Relaxed point defects in Y2GeO5 (C2/c)

Each is one defect in a periodic cell, named by the atoms that it adds and removes. Nearby atoms may have rearranged, and its site needn't be the most stable one. Unless it was free, the lattice is the bulk crystal's, which may come from another functional.

One O vacancy (Ge12O59Y24), relaxed in r2SCAN:
95
Lattice="-5.5353 0 8.8841 -12.9718 10.2575 8.8791 -12.9718 -10.2575 8.8791" pbc="T T T"
O -3.302 0.076 3.274
O -6.087 0.494 4.91
Y -5.679 2.54 5.878
O -5.501 -2.036 6.025
O -8.269 -1.03 5.992
O -8.268 5.766 6.006
Ge -6.586 -0.64 6.136
Ge -9.167 2.799 7.061
Ge -9.163 -4.06 7.159
O -10.26 1.402 7.232
O -10.277 -5.423 7.26
O -7.494 2.381 7.254
Y -10.039 6.002 7.445
Y -10.015 -0.874 7.452
O -6.063 -0.023 7.688
O -9.636 3.936 8.3
O -9.642 -2.919 8.387
Y -12.212 -5.178 8.601
Y -12.252 1.658 8.564
Y -12.284 8.491 8.564
O -8.891 -0.542 9.385
O -13.791 -6.179 9.77
O -13.782 0.659 9.785
O -13.809 7.501 9.8
O -12.471 -3.379 10.087
O -12.476 3.452 10.081
Y -8.507 -2.613 10.337
O -11.005 -5.778 10.436
O -11.02 1.06 10.426
O -8.248 2.017 10.404
Ge -9.342 0.639 10.586
Ge -11.934 -2.772 11.637
Ge -11.92 4.069 11.624
O -10.259 -2.345 11.773
O -13.029 -1.385 11.768
O -12.996 5.466 11.778
Y -12.767 -5.964 11.851
Y -12.785 0.88 11.869
O -16.287 -3.366 12.147
O -14.92 -6.171 12.374
O -14.932 0.698 12.393
O -14.917 7.531 12.43
O -12.375 2.9 12.835
O -12.398 -3.931 12.854
Y -15.015 -8.477 13.029
Y -15.02 -1.669 12.999
Y -15.012 5.278 12.987
Y -16.443 -5.19 13.62
Y -16.476 8.528 13.635
Y -16.483 1.53 13.687
O -19.119 -2.911 13.806
O -19.055 3.909 13.794
O -16.529 -7.492 14.249
O -16.568 -0.681 14.235
O -16.559 6.187 14.237
O -15.258 3.344 14.352
O -15.198 -3.445 14.485
O -18.458 -5.459 14.842
Y -18.714 -0.91 14.789
Y -18.689 5.952 14.78
O -18.483 1.356 14.91
O -21.231 2.383 14.904
Ge -19.552 -4.088 15.022
Ge -19.546 2.769 15.022
Ge -22.138 -0.633 16.052
O -23.253 -2.002 16.192
O -20.467 -1.07 16.221
O -20.465 5.769 16.204
Y -22.957 2.61 16.391
O -19.002 -3.458 16.561
O -19.004 3.389 16.566
O -17.676 -7.497 16.848
O -17.68 -0.67 16.853
O -17.706 6.171 16.861
O -22.598 0.532 17.261
Y -19.223 -8.485 18.05
Y -19.222 -1.661 18.082
Y -19.27 5.159 18.096
O -21.854 -3.937 18.251
O -21.848 2.939 18.343
O -25.418 0.05 18.943
Y -21.456 -5.994 19.169
Y -21.454 0.879 19.18
O -23.999 -2.357 19.304
O -21.219 -1.397 19.335
O -21.192 5.414 19.445
Ge -22.324 -2.775 19.466
Ge -22.313 3.948 19.792
Ge -24.892 0.662 20.496
O -23.207 -5.798 20.616
O -25.993 2.035 20.642
Y -25.755 -2.525 20.744
O -23.21 1.082 20.658
O -25.332 -0.506 21.714
O -28.154 -0.053 23.363
